Relaxed structures from a DFT study of gaseous ZnCl2(NHMe2); name: dichloro(dimethylamine)zinc

They can include metastable forms and fragments. An ion may have rearranged or come apart. Learned potentials proposed many of the starting structures.

The neutral form of ZnCl2(NHMe2) (2 C, 2 Cl, 7 H, 1 N and 1 Zn atoms, singlet), relaxed in ωB97X-D3(BJ):
13
pbc="F F F"
Zn -0.511 0.811 1.698
Cl -2.587 0.809 2.246
Cl 1.495 1.373 2.222
C 0.108 0.792 -1.182
N -0.383 -0.151 -0.161
C 0.462 -1.354 -0.061
H 0.202 0.308 -2.17
H -0.586 1.641 -1.262
H 1.092 1.169 -0.87
H -1.335 -0.425 -0.387
H 0.561 -1.863 -1.035
H 1.459 -1.057 0.295
H 0.023 -2.052 0.667

The cation of ZnCl2(NHMe2) (2 C, 2 Cl, 7 H, 1 N and 1 Zn atoms, charge +1, doublet), relaxed in ωB97X-D3(BJ):
13
pbc="F F F"
Zn 0.061 2.151 3.617
Cl -0.928 1.045 2.097
Cl 1.082 3.216 5.06
C 0.036 0.305 -1.926
N -0.066 -0.326 -0.644
C -0.049 -1.745 -0.45
H 0.582 -0.34 -2.628
H -0.994 0.454 -2.315
H 0.504 1.294 -1.823
H -0.183 0.264 0.194
H -0.428 -2.259 -1.345
H 1.005 -2.056 -0.289
H -0.622 -2.003 0.453

The anion of ZnCl2(NHMe2) (2 C, 2 Cl, 7 H, 1 N and 1 Zn atoms, charge -1, doublet), relaxed in ωB97X-D3(BJ):
13
pbc="F F F"
Zn 0.588 1.553 1.394
Cl -1.607 2.335 1.596
Cl 1.078 -0.012 3.065
C -0.79 0.367 -1.174
N -0.103 -0.103 0.024
C 0.914 -1.114 -0.24
H -1.259 -0.459 -1.746
H -1.556 1.097 -0.878
H -0.063 0.874 -1.828
H -0.773 -0.446 0.705
H 0.507 -1.994 -0.779
H 1.711 -0.667 -0.856
H 1.353 -1.432 0.716

The neutral form of ZnCl(NHMe2) (2 C, 1 Cl, 7 H, 1 N and 1 Zn atoms, doublet), relaxed in ωB97X-D3(BJ):
12
pbc="F F F"
Zn -1.61 -0.439 1.548
Cl -2.402 1.518 0.875
C -0.295 -0.558 -1.144
N 0.143 -0.563 0.26
C 1.036 0.567 0.56
H -0.896 0.335 -1.315
H -0.914 -1.437 -1.337
H 0.558 -0.561 -1.832
H 0.627 -1.432 0.456
H 1.376 0.499 1.595
H 0.473 1.493 0.438
H 1.906 0.579 -0.105

The cation of ZnCl(NHMe2) (2 C, 1 Cl, 7 H, 1 N and 1 Zn atoms, charge +1, singlet), relaxed in ωB97X-D3(BJ):
12
pbc="F F F"
Zn 1.385 -1.369 0.127
Cl 2.458 -3.077 0.486
C -0.154 0.822 1.1
N 0.325 0.225 -0.186
C -0.816 -0.055 -1.114
H -0.733 1.723 0.891
H 0.699 1.076 1.73
H -0.789 0.101 1.615
H 0.916 0.921 -0.639
H -1.383 0.862 -1.283
H -0.436 -0.429 -2.065
H -1.471 -0.801 -0.662

The anion of ZnCl(NHMe2) (2 C, 1 Cl, 7 H, 1 N and 1 Zn atoms, charge -1, singlet), relaxed in ωB97X-D3(BJ):
12
pbc="F F F"
Zn -0.231 -2.928 1.593
Cl -1.658 -2.524 -0.458
C -0.632 1.067 0.599
N -0.246 0.557 -0.706
C 1.16 0.187 -0.733
H -0.383 0.379 1.424
H -1.71 1.242 0.619
H -0.126 2.022 0.789
H -0.79 -0.287 -0.878
H 1.438 -0.518 0.068
H 1.398 -0.28 -1.691
H 1.782 1.084 -0.626
